Relaxed structures: Fm-3m KF(100) on Cmce Bi2TeO6(010)

2 cells of KF(100) on 1 of Bi2TeO6(010), with [010] along [100]; the film is strained by +1.8% and +1.6% in the plane and −0.4% along its normal. The learned potential PET-MAD placed the film on the substrate, for up to three pairs of terminations. DFT then relaxed up to 6 Å on each side of the interface, with the rest of the substrate held and the rest of the film rigid, and the same atoms of each slab alone.

The interface (12 Bi, 14 F, 14 K, 36 O and 6 Te atoms), relaxed in r2SCAN+rVV10:
82
Lattice="5.362 0 0 0 5.3732 0 0 0 56" pbc="T T F"
O 1.271 0.973 6.671
O 3.954 1.718 6.668
Bi 2.907 0.309 7.719
Bi 0.225 2.377 7.728
O 5.21 0.562 8.993
O 2.529 2.119 8.995
O 4.227 3.772 10.311
O 1.545 4.286 10.31
Te 5.325 0.004 10.802
Te 2.643 2.679 10.803
O 3.744 1.099 11.268
O 1.063 1.587 11.266
O 2.681 3.08 12.639
O 0 4.98 12.639
Bi 0 2.739 13.653
Bi 2.681 5.321 13.653
O 1.341 4.03 14.921
O 4.021 4.03 14.921
O 1.341 1.343 14.959
O 4.021 1.343 14.959
Bi 0 0.052 16.227
Bi 2.681 2.635 16.227
O 2.681 0.393 17.241
O 0 2.293 17.241
O 1.341 4.03 18.621
O 4.021 4.03 18.621
Te 2.681 0 19.063
Te 0 2.687 19.063
O 1.341 1.343 19.505
O 4.021 1.343 19.505
O 0 3.08 20.885
O 2.681 4.98 20.885
Bi 2.681 2.739 21.899
Bi 0 5.321 21.899
O 1.341 1.343 23.205
O 4.021 1.343 23.205
O 1.341 4.03 23.166
O 4.021 4.03 23.166
Bi 2.681 0.052 24.472
Bi 0 2.635 24.472
O 0 0.393 25.486
O 2.681 2.293 25.486
O 4.308 3.777 26.887
O 1.602 4.259 26.875
Te 2.72 2.684 27.321
Te 0.036 5.366 27.312
O 3.826 1.078 27.765
O 1.135 1.586 27.761
O 2.821 3.187 29.118
O 0.128 4.869 29.143
Bi 5.22 2.923 30.133
Bi 2.539 5.086 30.623
O 1.289 3.696 31.417
O 4.027 3.959 31.444
F 2.527 0.326 32.827
K 5.301 5.156 33.429
K 2.625 2.764 33.482
F 5.264 2.376 33.749
F 5.303 5.272 36.15
K 2.622 0.01 36.164
K 5.303 2.603 36.206
F 2.619 2.702 36.171
K 2.626 2.651 38.798
F 5.307 2.651 38.798
F 2.626 5.338 38.798
K 5.307 5.338 38.798
F 2.626 2.651 41.426
K 5.307 2.651 41.426
K 2.626 5.338 41.426
F 5.307 5.338 41.426
K 2.626 2.651 44.055
F 5.307 2.651 44.055
F 2.626 5.338 44.055
K 5.307 5.338 44.055
F 2.625 2.654 46.697
K 5.317 2.659 46.685
K 2.636 5.346 46.685
F 5.306 5.34 46.697
F 5.305 2.649 49.295
K 2.626 2.651 49.316
F 2.624 5.336 49.295
K 5.307 5.338 49.316

The strained slab of Fm-3m KF(100) alone (14 F and 14 K atoms), relaxed in r2SCAN+rVV10:
28
Lattice="5.362 0 0 0 5.3732 0 0 0 28.8" pbc="T T F"
K 2.636 2.653 6.511
F 5.317 2.652 6.529
F 2.636 5.339 6.529
K 5.317 5.34 6.511
F 2.635 2.653 9.135
K 5.317 2.653 9.144
K 2.636 5.34 9.144
F 5.316 5.34 9.135
K 2.637 2.653 11.772
F 5.318 2.653 11.772
F 2.637 5.339 11.772
K 5.318 5.339 11.772
F 2.637 2.653 14.4
K 5.318 2.653 14.4
K 2.637 5.339 14.4
F 5.318 5.339 14.4
K 2.637 2.653 17.028
F 5.318 2.653 17.028
F 2.637 5.339 17.028
K 5.318 5.339 17.028
F 2.636 2.655 19.671
K 5.327 2.66 19.659
K 2.646 5.347 19.659
F 5.317 5.342 19.671
K 2.636 2.652 22.289
F 5.316 2.65 22.269
F 2.635 5.337 22.269
K 5.317 5.339 22.289
